Relaxed crystal structures

LaTe (Pm-3m), relaxed in r2SCAN+rVV10:
{"group": "Pm-3m", "cell": {"a": 3.936}, "sites": [["La", "1a", 0, 0, 0], ["Te", "1b", 0.5, 0.5, 0.5]]}

La10Te9 (P4/m), relaxed in r2SCAN+rVV10:
{"group": "P4/m", "cell": {"a": 10.146, "c": 6.438}, "sites": [["La", "4j", 0.1004, 0.2913, 0], ["La", "1c", 0.5, 0.5, 0], ["La", "1b", 0, 0, 0.5], ["La", "4k", 0.3984, 0.197, 0.5], ["Te", "4j", 0.406, 0.1963, 0], ["Te", "4k", 0.1014, 0.2992, 0.5], ["Te", "1d", 0.5, 0.5, 0.5]]}

La10Te9 (R-3m), relaxed in r2SCAN+rVV10:
{"group": "R-3m", "cell": {"a": 4.498, "c": 112.478}, "sites": [["Te", "3a", 0, 0, 0], ["La", "6c", 0, 0, 0.3164], ["Te", "6c", 0, 0, 0.3673], ["La", "6c", 0, 0, 0.0511], ["Te", "6c", 0, 0, 0.2653], ["La", "6c", 0, 0, 0.4181], ["Te", "6c", 0, 0, 0.1021], ["La", "6c", 0, 0, 0.2141], ["Te", "6c", 0, 0, 0.4694], ["La", "6c", 0, 0, 0.153]]}
